Relaxed structures from a DFT study of these cases:
- an O vacancy with added 2 H near the interface of amorphous SiO2 on amorphous InGaZnO4
- an O vacancy near the interface of amorphous SiO2 on amorphous InGaZnO4

They can include metastable forms and reference structures, such as a clean host or a free molecule. Learned potentials proposed many of the starting structures, and made any amorphous part.

A periodic cell (Ga20H2In20O149Si35Zn20), relaxed in r2SCAN:
246
Lattice="11 0 0 0 11 0 0 0 26.3236" pbc="T T T"
O 6.811 4.513 0.02
Si 9.296 10.082 0.123
O 4.706 10.267 0.072
O 7.601 9.965 0.177
O 6.65 1.877 0.408
O 9.723 0.554 0.485
O 1.562 7.434 0.537
Zn 8.773 2.141 0.638
O 4.535 3.733 0.553
Zn 0.445 5.758 0.593
Ga 6.237 0.134 0.737
O 2.037 10.349 0.78
H 2.241 2.372 1.05
In 5.397 5.791 0.972
O 9.538 5.991 1.031
O 6.677 7.44 1.147
O 9.994 9.028 1.169
In 8.651 7.563 1.929
Ga 0.951 8.739 1.888
Zn 3.01 3.81 2.02
In 1.867 1.001 2.136
O 9.058 3.201 2.218
O 1.091 4.668 2.165
O 6.041 10.778 2.504
O 4.31 5.403 2.704
Zn 4.598 9.405 2.727
O 2.726 8.484 2.846
Ga 10.701 3.591 2.894
O 10.983 7.48 3.08
O 0.737 10.273 3.13
O 6.027 2.853 3.164
O 3.475 10.994 3.294
O 0.513 2.034 3.406
Zn 7.869 2.482 3.526
O 3.247 2.647 3.577
O 8.173 8.554 3.692
Ga 5.553 4.503 3.817
Zn 3.673 7.006 3.76
O 7.019 5.629 3.933
Zn 0.815 5.904 3.895
Zn 7.39 10.29 3.885
In 5.018 1.242 4.027
Ga 2.244 9.888 4.167
O 8.566 0.812 4.265
O 5.146 8.229 4.263
O 10.376 4.541 4.507
In 10.654 0.61 4.681
In 9.978 8.175 4.794
O 2.428 6.127 4.93
Zn 6.838 7.406 4.888
Ga 2.566 2.224 5.222
O 6.137 10.897 5.28
O 1.778 0.56 5.425
In 8.4 4.943 5.401
O 4.796 4.605 5.49
O 7.301 3.143 5.588
O 2.675 9.018 5.701
O 10.621 9.829 5.769
O 8.611 6.962 5.867
O 4.273 1.898 5.979
Zn 5.031 9.315 5.981
O 0.211 6.997 6.103
O 10.128 1.867 6.328
O 1.878 3.57 6.337
Zn 10.882 3.663 6.342
Ga 3.172 4.99 6.294
In 7.941 1.24 6.386
Ga 1.91 7.537 6.511
Ga 5.637 3.496 6.764
O 6.223 7.933 6.942
O 9.466 4.768 7.297
In 2.022 10.487 7.276
O 3.044 6.407 7.439
O 8.192 10.476 7.446
Ga 10.022 6.62 7.509
O 6.163 1.818 7.642
Zn 10.061 9.812 7.641
O 4.257 10.14 7.595
Ga 4.525 0.961 7.699
O 6.618 4.902 7.666
O 4.026 3.917 7.932
Ga 7.532 8.813 7.886
O 1.579 8.614 8.173
O 2.76 1.263 8.251
O 9.232 8.112 8.297
Zn 10.386 1.659 8.36
Zn 5.66 6.592 8.355
O 8.514 2.212 8.473
Ga 2.41 3.044 8.464
O 0.331 10.988 8.47
Ga 7.979 4.019 8.614
O 0.572 3.24 8.783
O 0.38 6.144 8.777
Ga 6.842 1.458 9.436
In 2.293 6.963 9.399
O 4.365 7.622 9.491
O 6.857 9.083 9.597
O 5.053 0.703 9.71
Ga 10.784 4.672 9.671
In 4.775 9.601 9.757
O 6.644 3.292 9.941
Zn 4.859 4.11 9.862
O 8.95 4.908 9.935
Zn 0.931 9.647 9.985
O 3.149 3.046 10.265
O 6.268 6.075 10.431
O 3.469 5.569 10.591
O 2.848 10.113 10.74
O 7.69 0.687 10.88
In 8.376 9.604 10.903
O 10.317 10.325 10.852
In 3.141 1.124 10.958
O 1.385 8.004 11.086
Ga 7.921 5.844 11.22
O 0.538 4.978 11.334
Ga 4.772 6.73 11.32
O 9.771 2.528 11.417
Zn 2.366 4.271 11.54
O 8.955 7.305 11.656
Ga 10.57 0.899 11.811
In 7.742 2.67 11.823
O 1.27 1.598 11.954
O 4.763 8.501 12.035
In 0.138 6.91 12.347
O 5.712 2.514 12.356
Zn 10.577 3.839 12.616
O 7.606 4.653 12.597
In 2.693 8.938 12.72
O 7.572 9.467 12.824
O 3.601 1.109 13.045
O 4.563 5.723 13.083
O 9.922 0.063 13.397
O 2.182 6.873 13.393
Si 5.102 1.535 13.534
O 2.446 4.173 13.471
Ga 5.755 9.197 13.522
O 10.22 5.505 13.636
Zn 8.506 7.889 13.553
O 5.927 0.133 13.652
Zn 7.906 0.212 13.675
O 10.4 8.397 13.685
O 1.365 10.169 13.752
In 5.947 4.22 13.898
Si 3.108 5.63 13.9
In 1.897 2.025 13.978
O 8.21 2.1 14.003
O 10.853 2.688 14.145
Si 10.828 9.894 14.133
O 6.633 7.75 14.398
O 4.075 9.218 14.499
O 5.083 2.529 14.783
Si 9.457 2.547 14.969
Si 9.745 5.452 15.18
O 8.645 6.649 15.41
O 9.073 4.027 15.527
O 6.347 5.296 15.543
O 3.411 5.659 15.491
Si 6.991 6.729 15.622
O 10.36 10.032 15.695
O 2.1 2.023 15.96
O 0.031 5.675 16.116
Si 4.048 9.691 16.066
O 9.708 1.55 16.213
O 5.377 10.588 16.274
O 2.737 10.521 16.488
O 7.891 10.757 16.479
Si 9.495 0.008 16.647
Si 3.58 5.126 17.016
O 6.643 7.407 17.046
Si 2.469 1.006 17.123
O 4.382 3.747 17.063
O 4.205 8.454 17.081
Si 6.505 0.188 17.238
O 6.312 1.79 17.373
O 2.081 4.963 17.635
Si 0.565 5.526 17.62
Si 4.962 2.529 17.919
Si 5.248 7.506 17.869
O 3.79 1.415 17.991
O 4.443 6.116 17.975
O 1.274 0.933 18.211
O 0.542 7.031 18.235
O 9.929 10.762 18.177
O 10.576 4.572 18.49
O 6.452 10.554 18.731
Si 10.924 0.715 19.036
O 10.084 2.079 19.271
O 5.714 8.095 19.316
O 5.361 3.084 19.399
O 2.578 8.147 19.568
Si 1.134 7.415 19.674
Si 10.345 3.587 19.752
Si 5.846 9.62 19.894
O 4.319 9.987 20.319
O 3.14 4.032 20.425
O 0.276 0.048 20.458
O 1.338 6.046 20.494
O 0.144 8.412 20.477
Si 4.723 3.857 20.646
O 0.667 3.533 20.672
O 9.121 4.098 20.706
O 5.301 5.364 20.837
Si 3.316 8.838 20.841
Si 1.782 4.611 21.049
Si 0.593 9.73 21.321
O 6.695 9.768 21.256
O 4.053 7.662 21.699
O 2.163 9.573 21.709
O 4.978 3.016 22.006
Si 5.035 6.42 22.033
Si 8.83 3.947 22.29
O 6.495 6.976 22.408
O 7.549 3.006 22.549
O 1.907 4.812 22.641
O 10.811 9.827 22.712
Si 6.728 10.352 22.785
O 6.047 0.821 22.876
H 2.252 1.795 22.914
O 8.908 8.028 22.878
Si 6.105 2.422 22.995
O 10.156 3.399 23.036
O 8.536 5.393 23.015
O 8.311 10.596 23.091
Si 7.857 6.864 23.229
O 4.391 5.581 23.291
Si 9.423 9.479 23.419
Si 2.954 5.031 23.839
O 6.072 9.355 23.854
Si 2.254 2.118 24.342
O 5.747 2.877 24.513
Si 10.544 3.422 24.618
O 3.006 3.573 24.574
O 2.405 6.227 24.795
O 7.562 6.885 24.835
O 0.725 2.343 24.888
O 9.693 9.459 25.002
O 2.952 0.834 25.107
O 2.825 9.001 25.062
O 10.862 4.92 25.19
O 9.108 3.145 25.363
In 8.66 5.237 25.685
Si 2.764 7.504 25.732
In 6.188 8.427 25.651
Si 3.112 10.399 25.884
Si 5.859 3.188 26.098
O 4.323 7.258 26.213

A periodic cell (Ga20H2In20O149Si35Zn20, charge +2), relaxed in r2SCAN:
246
Lattice="11 0 0 0 11 0 0 0 26.3236" pbc="T T T"
O 6.454 4.435 0.035
Si 9.273 9.936 0.009
O 9.818 0.519 0.082
O 7.636 10.03 0.098
O 4.337 2.689 0.188
O 6.83 1.825 0.349
O 1.449 7.605 0.52
Zn 8.775 2.167 0.619
Zn 0.287 5.924 0.649
Ga 6.251 0.145 0.743
H 2.19 2.569 0.86
In 5.307 5.961 0.873
O 2.203 10.677 0.852
O 9.326 6.011 1.04
O 6.554 7.597 1.094
O 9.887 9.114 1.251
In 8.507 7.59 1.958
Ga 0.885 8.702 2.018
O 8.928 3.173 2.21
O 0.853 4.77 2.193
In 2.002 1.162 2.259
O 6.035 10.748 2.492
O 4.348 5.392 2.593
Zn 4.591 9.392 2.769
Ga 10.552 3.616 2.889
Zn 2.623 4.403 2.925
O 2.688 8.489 2.871
O 5.937 2.83 3.114
O 10.853 7.488 3.108
O 0.719 10.261 3.144
O 0.336 1.985 3.195
O 3.51 10.992 3.39
Zn 7.79 2.465 3.559
O 3.015 2.629 3.559
O 8.073 8.54 3.736
Ga 5.584 4.516 3.757
O 7.017 5.653 3.938
Zn 3.599 7.044 3.851
Zn 7.359 10.29 3.919
In 5.059 1.217 4.074
Zn 0.535 5.956 4.135
Ga 2.215 9.913 4.194
O 8.534 0.797 4.265
O 5.086 8.195 4.302
O 2.428 5.69 4.547
O 10.251 4.465 4.552
In 10.624 0.627 4.657
In 9.882 8.258 4.823
Zn 6.789 7.388 4.966
Ga 2.568 2.199 5.319
O 6.113 10.857 5.311
O 1.729 0.568 5.41
O 4.771 4.587 5.418
O 7.246 3.098 5.53
In 8.307 4.92 5.482
O 2.624 9 5.703
O 10.622 9.85 5.801
O 8.627 6.945 5.886
O 4.288 1.915 5.954
O 0.231 6.962 6.001
Zn 4.996 9.296 6.031
Ga 3.137 4.992 6.233
O 10.113 1.835 6.332
O 1.843 3.571 6.342
In 7.946 1.253 6.422
Zn 10.845 3.628 6.41
Ga 5.588 3.502 6.749
Ga 1.771 7.684 6.655
O 6.235 7.933 6.953
O 9.455 4.763 7.304
O 2.955 6.456 7.279
In 1.99 10.542 7.305
Ga 9.986 6.612 7.467
O 8.176 10.48 7.451
O 6.137 1.836 7.636
O 6.646 4.903 7.579
O 4.195 10.142 7.6
Ga 4.524 0.948 7.741
Zn 10.043 9.861 7.691
O 3.997 3.988 7.891
Ga 7.531 8.825 7.927
O 2.747 1.332 8.15
O 1.521 8.667 8.224
O 9.247 8.122 8.259
Zn 10.355 1.68 8.433
Zn 5.703 6.592 8.394
O 0.323 0.028 8.505
O 8.49 2.229 8.459
Ga 2.39 3.093 8.457
Ga 7.942 4.027 8.642
O 0.392 6.157 8.698
O 0.544 3.277 8.76
Ga 6.802 1.481 9.443
In 2.283 6.958 9.408
O 4.33 7.616 9.434
Ga 10.759 4.72 9.648
O 6.848 9.082 9.627
O 5.015 0.703 9.692
In 4.759 9.586 9.814
O 6.612 3.318 9.921
Zn 4.829 4.108 9.895
O 8.929 4.967 9.903
Zn 0.894 9.684 10.061
O 3.125 3.046 10.237
O 6.252 6.09 10.402
O 3.448 5.561 10.571
O 2.823 10.135 10.734
O 7.647 0.7 10.858
O 10.276 10.38 10.863
In 3.102 1.143 10.996
In 8.338 9.648 10.982
O 1.366 8.011 11.067
Ga 7.904 5.858 11.227
O 0.509 5.014 11.306
Ga 4.755 6.718 11.326
O 9.733 2.553 11.401
Zn 2.318 4.261 11.526
O 8.928 7.322 11.669
Ga 10.541 0.941 11.856
In 7.714 2.628 11.872
O 1.241 1.654 11.955
O 4.761 8.515 11.983
O 5.659 2.512 12.31
In 0.125 6.936 12.36
Zn 10.53 3.879 12.602
O 7.586 4.642 12.573
In 2.681 8.949 12.728
O 7.582 9.495 12.907
O 4.549 5.723 13.047
O 3.559 1.114 13.057
O 9.888 0.087 13.421
O 2.428 4.182 13.447
O 2.177 6.885 13.356
Si 5.073 1.536 13.507
Ga 5.745 9.197 13.512
O 5.899 0.139 13.615
Zn 8.502 7.888 13.58
O 10.243 5.531 13.663
O 10.399 8.425 13.684
O 1.349 10.211 13.702
Zn 7.871 0.192 13.918
In 5.932 4.22 13.894
Si 3.094 5.637 13.872
In 1.866 2.05 14.007
O 8.18 2.119 14.028
O 10.819 2.712 14.114
Si 10.825 9.924 14.128
O 6.573 7.699 14.336
O 4.051 9.214 14.459
O 5.077 2.527 14.754
Si 9.442 2.586 14.973
Si 9.742 5.488 15.205
O 8.619 6.68 15.377
O 9.064 4.062 15.529
O 6.351 5.274 15.535
O 3.398 5.672 15.454
Si 6.957 6.723 15.588
O 10.407 10.069 15.702
O 2.014 2.021 15.991
Si 4.024 9.682 16.035
O 9.72 1.594 16.213
O 10.985 5.723 16.191
O 5.384 10.538 16.221
O 7.901 10.801 16.308
O 2.735 10.54 16.45
Si 9.507 0.046 16.616
O 4.385 3.729 16.961
Si 3.569 5.096 16.965
O 6.597 7.422 16.991
O 4.151 8.435 17.035
Si 2.436 0.998 17.137
Si 6.519 0.171 17.153
O 6.295 1.762 17.307
O 2.081 4.866 17.581
Si 0.589 5.483 17.66
Si 5.202 7.492 17.821
Si 4.958 2.531 17.851
O 4.412 6.095 17.929
O 3.773 1.432 17.97
O 1.258 0.849 18.244
O 9.842 10.799 18.162
O 0.673 6.951 18.34
O 10.611 4.536 18.55
O 6.561 10.504 18.627
Si 10.892 0.662 19.061
O 5.4 3.163 19.284
O 5.692 8.083 19.256
O 10.124 2.055 19.368
O 2.696 8.188 19.576
Si 1.341 7.314 19.748
Si 10.415 3.566 19.825
Si 5.928 9.601 19.802
O 4.44 10.073 20.27
O 0.174 10.887 20.444
O 1.728 5.952 20.522
O 3.225 3.699 20.637
Si 4.822 3.858 20.602
O 0.318 8.227 20.613
O 0.738 3.516 20.732
O 5.089 5.455 20.737
O 9.251 4.111 20.847
Si 3.414 8.953 20.818
O 6.835 9.671 21.137
Si 1.928 4.485 21.15
Si 0.659 9.643 21.333
O 4.163 7.825 21.725
O 2.248 9.695 21.661
O 5.459 3.135 21.89
Si 5.024 6.487 21.973
O 6.569 6.846 22.273
Si 9.034 3.849 22.424
O 7.947 2.687 22.649
O 6.171 0.733 22.707
O 10.887 9.673 22.745
Si 6.808 10.246 22.66
O 1.988 4.705 22.757
Si 6.393 2.311 22.88
O 8.968 7.811 22.889
O 8.374 10.397 23.097
O 10.41 3.485 23.196
O 8.461 5.205 23.209
Si 7.827 6.729 23.228
O 4.391 5.738 23.295
Si 9.485 9.27 23.376
O 6.054 9.276 23.695
Si 2.94 5.304 23.896
O 5.975 2.769 24.38
O 2.277 6.639 24.56
Si 10.787 3.643 24.773
O 7.41 6.838 24.82
O 3.109 4.143 25.029
O 9.737 9.219 24.987
O 2.994 1.091 25.12
O 2.734 9.275 25.109
O 1.028 2.713 25.242
O 10.844 5.2 25.232
O 9.322 3.242 25.491
In 6.08 8.505 25.535
Si 2.728 2.648 25.688
In 8.51 5.201 25.674
Si 2.629 7.748 25.675
H 10.593 0.765 25.875
Si 3.172 10.657 25.877
Si 5.826 2.948 25.959
O 4.18 7.391 26.168
O 4.788 10.356 26.26

A periodic cell (Ga20H2In20O149Si35Zn20, charge +2), relaxed in r2SCAN:
246
Lattice="11 0 0 0 11 0 0 0 26.3236" pbc="T T T"
Si 9.4 10.048 0.023
O 9.928 0.546 0.097
O 6.528 4.466 0.109
O 7.724 9.965 0.182
O 4.528 2.74 0.272
O 6.94 1.793 0.376
O 1.493 7.546 0.544
Zn 8.963 2.076 0.575
H 2.169 2.568 0.594
Zn 0.344 5.846 0.552
Ga 6.376 0.11 0.776
O 2.32 10.713 0.849
In 5.38 5.98 0.98
O 9.423 6.059 1.018
O 6.661 7.569 1.112
O 10.033 9.119 1.225
In 8.629 7.663 1.93
Ga 0.858 8.675 2.009
O 8.954 3.205 2.125
O 0.88 4.745 2.154
In 1.955 1.076 2.307
O 6.049 10.749 2.52
O 4.351 5.368 2.631
Zn 4.595 9.392 2.773
Ga 10.558 3.626 2.857
Zn 2.621 4.39 2.942
O 2.678 8.471 2.876
O 5.946 2.811 3.111
O 10.843 7.489 3.142
O 0.751 10.269 3.138
O 0.325 1.988 3.189
O 3.524 10.961 3.437
Zn 7.817 2.457 3.462
O 3 2.59 3.518
O 8.094 8.537 3.73
Ga 5.589 4.481 3.789
O 7.01 5.628 3.943
Zn 3.594 7.035 3.866
Zn 7.385 10.283 3.927
In 5.086 1.192 4.08
Zn 0.532 5.953 4.142
O 8.54 0.816 4.238
Ga 2.219 9.871 4.209
O 5.089 8.188 4.301
O 10.257 4.456 4.534
O 2.42 5.678 4.556
In 10.622 0.625 4.66
Zn 6.796 7.372 4.944
In 9.87 8.243 4.86
Ga 2.575 2.178 5.301
O 6.15 10.85 5.333
O 1.722 0.556 5.411
O 4.758 4.569 5.434
O 7.229 3.094 5.525
In 8.315 4.896 5.471
O 2.616 8.971 5.722
O 10.624 9.848 5.803
O 4.289 1.896 5.942
O 8.612 6.921 5.89
O 0.222 6.946 6.02
Zn 5.018 9.287 6.038
Ga 3.126 4.971 6.247
O 10.101 1.829 6.331
O 1.841 3.547 6.321
In 7.932 1.248 6.405
Zn 10.85 3.615 6.402
Ga 1.761 7.664 6.682
Ga 5.593 3.495 6.76
O 6.239 7.924 6.955
O 9.457 4.745 7.302
O 2.944 6.432 7.297
In 1.991 10.529 7.307
Ga 9.979 6.591 7.482
O 8.181 10.479 7.451
O 6.132 1.829 7.641
O 6.64 4.893 7.599
O 4.199 10.13 7.597
Ga 4.526 0.935 7.743
Zn 10.044 9.861 7.698
O 3.989 3.968 7.898
Ga 7.532 8.823 7.925
O 2.753 1.315 8.152
O 1.526 8.658 8.245
O 9.248 8.116 8.251
Zn 10.351 1.67 8.427
Zn 5.716 6.587 8.405
O 0.327 0.024 8.507
O 8.486 2.218 8.46
Ga 2.393 3.07 8.474
Ga 7.943 4.015 8.648
O 0.389 6.15 8.713
O 0.549 3.265 8.757
Ga 6.809 1.466 9.445
In 2.291 6.94 9.424
O 4.335 7.604 9.444
O 6.853 9.074 9.627
O 5.021 0.688 9.697
Ga 10.768 4.703 9.655
In 4.763 9.573 9.822
O 6.615 3.302 9.931
Zn 4.835 4.094 9.9
O 8.937 4.952 9.908
Zn 0.908 9.669 10.071
O 3.132 3.028 10.25
O 6.264 6.087 10.41
O 3.464 5.545 10.582
O 2.833 10.122 10.75
O 7.655 0.686 10.862
O 10.286 10.36 10.867
In 3.12 1.127 11.019
In 8.346 9.631 10.984
O 1.384 7.994 11.084
Ga 7.915 5.849 11.234
O 0.527 4.995 11.309
Ga 4.769 6.706 11.339
O 9.741 2.532 11.402
Zn 2.337 4.248 11.542
O 8.934 7.319 11.666
Ga 10.553 0.921 11.86
In 7.72 2.616 11.876
O 1.253 1.636 11.967
O 4.77 8.503 12
O 5.669 2.5 12.329
In 0.138 6.92 12.366
Zn 10.543 3.855 12.597
O 7.59 4.631 12.576
In 2.693 8.932 12.751
O 7.588 9.485 12.91
O 3.573 1.105 13.08
O 4.565 5.712 13.057
O 9.899 0.071 13.426
O 2.19 6.868 13.38
Si 5.087 1.53 13.532
O 2.444 4.17 13.462
Ga 5.756 9.188 13.529
O 5.912 0.131 13.636
O 10.218 5.512 13.631
Zn 8.511 7.878 13.583
O 10.408 8.408 13.688
O 1.356 10.191 13.721
Zn 7.884 0.186 13.914
In 5.951 4.215 13.913
Si 3.114 5.623 13.891
In 1.877 2.04 14.018
O 8.194 2.112 14.035
O 10.834 2.701 14.12
Si 10.83 9.906 14.139
O 6.593 7.696 14.359
O 4.068 9.201 14.482
O 5.093 2.526 14.776
Si 9.457 2.574 14.981
Si 9.757 5.477 15.186
O 8.641 6.669 15.386
O 9.089 4.053 15.539
O 3.446 5.645 15.468
O 6.372 5.27 15.556
Si 6.982 6.719 15.61
O 10.394 10.045 15.709
O 2.048 2.016 15.999
O 0.043 5.725 16.112
Si 4.041 9.677 16.057
O 9.733 1.572 16.213
O 5.386 10.557 16.238
O 7.899 10.794 16.349
O 2.738 10.521 16.464
Si 9.508 0.028 16.632
O 4.397 3.719 17.035
Si 3.602 5.099 16.994
O 6.634 7.421 17.016
Si 2.448 0.984 17.145
O 4.191 8.438 17.066
Si 6.518 0.169 17.19
O 6.304 1.76 17.363
O 2.1 4.926 17.592
Si 0.601 5.523 17.606
Si 5.242 7.492 17.849
Si 4.958 2.507 17.914
O 3.778 1.401 17.994
O 4.455 6.094 17.953
O 1.26 0.853 18.238
O 9.861 10.785 18.176
O 0.62 7.001 18.27
O 10.61 4.562 18.458
O 6.534 10.49 18.659
Si 10.888 0.698 19.051
O 10.099 2.092 19.278
O 5.716 8.065 19.296
O 5.367 3.088 19.382
O 2.637 8.184 19.554
Si 10.368 3.606 19.733
Si 1.231 7.389 19.698
Si 5.915 9.59 19.845
O 4.412 10.021 20.302
O 0.177 0.011 20.478
O 3.126 3.889 20.483
O 1.506 6.042 20.542
O 0.218 8.362 20.503
Si 4.72 3.837 20.64
O 0.652 3.561 20.7
O 9.156 4.17 20.674
O 5.183 5.384 20.817
Si 3.36 8.911 20.816
Si 1.816 4.57 21.1
O 6.813 9.709 21.181
Si 0.614 9.713 21.315
O 4.055 7.737 21.713
O 2.203 9.672 21.653
O 5.078 3.032 22
Si 4.996 6.461 22.003
Si 8.859 3.925 22.237
O 6.488 6.965 22.32
O 7.685 2.841 22.386
O 1.942 4.731 22.712
O 10.856 9.722 22.731
Si 6.79 10.284 22.706
O 6.11 0.751 22.763
Si 6.234 2.341 22.866
O 8.923 7.898 22.867
O 10.184 3.451 23.042
O 8.408 5.291 23.035
O 8.354 10.472 23.135
Si 7.804 6.793 23.187
O 4.373 5.677 23.316
Si 9.466 9.336 23.402
O 6.053 9.312 23.751
Si 2.92 5.214 23.878
O 6.008 2.813 24.413
Si 10.461 3.533 24.632
O 2.315 6.502 24.678
O 7.435 6.84 24.798
O 3.031 3.925 24.898
O 9.732 9.229 24.997
O 3.188 1.05 25.108
O 0.543 2.408 25.107
O 10.796 5.018 25.189
O 2.812 9.211 25.155
H 0.158 1.539 25.335
O 8.986 3.264 25.35
In 6.189 8.502 25.571
In 8.486 5.262 25.729
Si 2.696 7.678 25.728
Si 3.124 2.557 25.752
Si 3.291 10.596 25.894
Si 6.028 2.959 26.001
O 4.247 7.35 26.219
O 4.888 10.314 26.304

A periodic cell (Ga20H2In20O149Si35Zn20, charge +2), relaxed in r2SCAN:
246
Lattice="11 0 0 0 11 0 0 0 26.3236" pbc="T T T"
Si 9.268 9.933 0.028
O 9.77 0.529 0.129
O 7.626 9.996 0.134
O 6.752 1.871 0.369
O 4.632 3.681 0.429
H 2.282 2.583 0.529
O 1.477 7.545 0.536
Zn 8.719 2.24 0.607
Zn 0.4 5.814 0.582
Ga 6.265 0.156 0.729
In 5.286 5.718 0.809
O 2.171 10.768 0.77
O 9.491 6.065 0.941
O 6.553 7.43 1.096
O 9.898 9.078 1.243
In 8.503 7.509 1.93
Ga 0.864 8.621 2.03
O 0.933 4.686 2.139
O 8.962 3.192 2.212
In 1.996 1.075 2.312
O 6.066 10.741 2.485
O 4.399 5.449 2.686
Zn 4.647 9.35 2.769
Ga 10.603 3.599 2.877
Zn 2.714 4.393 2.895
O 2.707 8.451 2.859
O 10.873 7.431 3.136
O 0.755 10.217 3.125
O 0.332 1.939 3.161
O 5.973 2.817 3.154
O 3.545 10.939 3.385
O 3.017 2.582 3.514
Zn 7.832 2.459 3.564
O 8.097 8.497 3.708
Ga 5.627 4.513 3.778
Zn 3.653 7.009 3.826
Zn 7.405 10.261 3.893
O 7.078 5.629 3.958
In 5.098 1.179 4.07
O 8.565 0.78 4.249
Zn 0.583 5.927 4.175
Ga 2.249 9.843 4.18
O 5.116 8.195 4.325
O 10.305 4.435 4.547
O 2.458 5.664 4.562
In 10.644 0.603 4.663
In 9.893 8.226 4.822
Zn 6.817 7.364 4.967
Ga 2.596 2.173 5.301
O 6.177 10.838 5.31
O 1.747 0.545 5.383
O 4.808 4.563 5.44
In 8.361 4.896 5.489
O 7.292 3.082 5.55
O 2.632 8.978 5.715
O 10.623 9.827 5.794
O 4.308 1.877 5.935
O 8.651 6.926 5.904
O 0.253 6.946 6.017
Zn 5.046 9.287 6.04
Ga 3.167 4.968 6.237
O 10.131 1.813 6.333
O 1.877 3.539 6.334
In 7.96 1.22 6.414
Zn 10.882 3.598 6.427
Ga 1.799 7.654 6.671
Ga 5.631 3.49 6.763
O 6.264 7.912 6.964
O 9.492 4.743 7.315
O 2.977 6.422 7.298
In 2.013 10.52 7.29
Ga 10.009 6.598 7.479
O 8.197 10.468 7.477
O 6.156 1.817 7.636
O 6.674 4.888 7.602
O 4.223 10.126 7.594
Ga 4.543 0.933 7.74
Zn 10.065 9.84 7.692
O 4.025 3.955 7.9
Ga 7.554 8.806 7.939
O 2.767 1.308 8.143
O 1.552 8.65 8.234
O 9.27 8.107 8.274
Zn 10.372 1.654 8.433
Zn 5.73 6.58 8.409
O 0.349 0.009 8.496
O 8.51 2.207 8.466
Ga 2.414 3.067 8.46
Ga 7.968 4.005 8.654
O 0.414 6.145 8.712
O 0.566 3.259 8.751
Ga 6.828 1.455 9.444
In 2.306 6.939 9.421
O 4.349 7.603 9.448
Ga 10.784 4.7 9.649
O 6.863 9.062 9.635
O 5.035 0.687 9.694
In 4.776 9.573 9.82
O 6.632 3.293 9.929
Zn 4.85 4.089 9.896
O 8.953 4.948 9.915
Zn 0.921 9.668 10.059
O 3.142 3.027 10.243
O 6.27 6.077 10.411
O 3.476 5.543 10.581
O 2.844 10.122 10.748
O 7.662 0.679 10.871
O 10.296 10.361 10.857
In 3.129 1.128 11.013
In 8.36 9.622 10.983
O 1.389 7.997 11.078
Ga 7.923 5.848 11.233
O 0.537 4.995 11.306
Ga 4.776 6.706 11.339
O 9.745 2.531 11.397
Zn 2.347 4.248 11.537
O 8.936 7.323 11.665
Ga 10.557 0.92 11.851
In 7.723 2.621 11.871
O 1.258 1.635 11.959
O 4.773 8.502 12.004
O 5.672 2.504 12.331
In 0.14 6.922 12.359
Zn 10.548 3.856 12.588
O 7.589 4.634 12.577
In 2.695 8.936 12.747
O 7.588 9.482 12.905
O 3.576 1.108 13.077
O 4.564 5.719 13.065
O 9.902 0.07 13.417
O 2.187 6.873 13.377
Si 5.089 1.534 13.533
O 2.445 4.175 13.46
Ga 5.755 9.192 13.53
O 5.913 0.134 13.639
O 10.204 5.515 13.616
Zn 8.508 7.878 13.585
O 10.407 8.407 13.686
O 1.356 10.19 13.724
Zn 7.887 0.188 13.883
In 5.949 4.219 13.912
Si 3.11 5.629 13.892
In 1.878 2.045 14.007
O 8.195 2.109 14.026
O 10.834 2.705 14.113
Si 10.829 9.905 14.137
O 6.588 7.707 14.37
O 4.066 9.215 14.482
O 5.093 2.53 14.778
Si 9.456 2.573 14.972
Si 9.745 5.475 15.171
O 8.632 6.668 15.383
O 9.08 4.051 15.527
O 3.425 5.66 15.473
O 6.359 5.275 15.557
Si 6.973 6.722 15.615
O 10.381 10.045 15.705
O 2.056 2.03 15.986
O 0.035 5.721 16.091
Si 4.037 9.689 16.057
O 9.732 1.573 16.205
O 5.38 10.568 16.251
O 7.893 10.799 16.369
O 2.732 10.531 16.466
Si 9.502 0.032 16.631
O 4.371 3.737 17.037
Si 3.577 5.119 17.001
O 6.628 7.417 17.027
Si 2.448 1.001 17.135
O 4.187 8.446 17.06
Si 6.513 0.185 17.199
O 6.299 1.779 17.357
O 2.072 4.955 17.603
Si 0.574 5.56 17.595
Si 4.951 2.525 17.904
Si 5.232 7.504 17.853
O 3.777 1.412 17.989
O 4.435 6.11 17.961
O 1.256 0.891 18.226
O 0.596 7.065 18.208
O 9.868 10.799 18.174
O 10.56 4.63 18.464
O 6.525 10.522 18.679
Si 10.884 0.736 19.035
O 10.08 2.126 19.245
O 5.704 8.094 19.298
O 5.361 3.105 19.371
O 2.622 8.232 19.529
Si 1.207 7.447 19.638
Si 10.33 3.638 19.717
Si 5.897 9.617 19.857
O 4.391 10.047 20.304
O 1.478 6.074 20.435
O 0.187 0.064 20.469
O 3.113 3.918 20.455
O 0.2 8.41 20.466
Si 4.707 3.85 20.626
O 0.633 3.596 20.657
O 9.117 4.155 20.695
O 5.177 5.395 20.808
Si 3.345 8.927 20.807
Si 1.793 4.62 21.026
O 6.768 9.732 21.214
Si 0.604 9.751 21.293
O 4.05 7.746 21.692
O 2.186 9.678 21.655
O 5.051 3.037 21.981
Si 4.981 6.464 21.998
Si 8.856 3.93 22.267
O 6.484 6.94 22.332
O 7.637 2.915 22.504
O 1.878 4.847 22.626
O 10.832 9.778 22.705
Si 6.742 10.308 22.742
O 6.085 0.783 22.809
O 8.925 7.945 22.795
Si 6.168 2.38 22.925
O 10.208 3.425 23.014
O 8.489 5.336 23.078
O 8.317 10.504 23.149
Si 7.821 6.84 23.176
O 4.336 5.68 23.301
Si 9.442 9.377 23.363
Si 2.864 5.217 23.825
O 6.026 9.324 23.791
O 5.847 2.838 24.45
Si 10.588 3.468 24.584
O 2.908 3.839 24.716
O 2.279 6.485 24.672
O 7.52 6.935 24.782
O 0.736 2.351 24.941
O 3.092 1.054 25.034
O 9.73 9.276 24.968
O 2.757 9.205 25.14
O 10.902 4.959 25.163
Si 2.326 2.472 25.347
O 9.175 3.148 25.341
In 8.675 5.292 25.561
In 6.104 8.425 25.59
Si 2.676 7.668 25.709
H 10.495 0.797 25.863
Si 3.196 10.618 25.857
Si 5.967 3.187 26.012
O 4.219 7.315 26.18
O 6.899 4.519 26.289
O 4.777 10.352 26.305
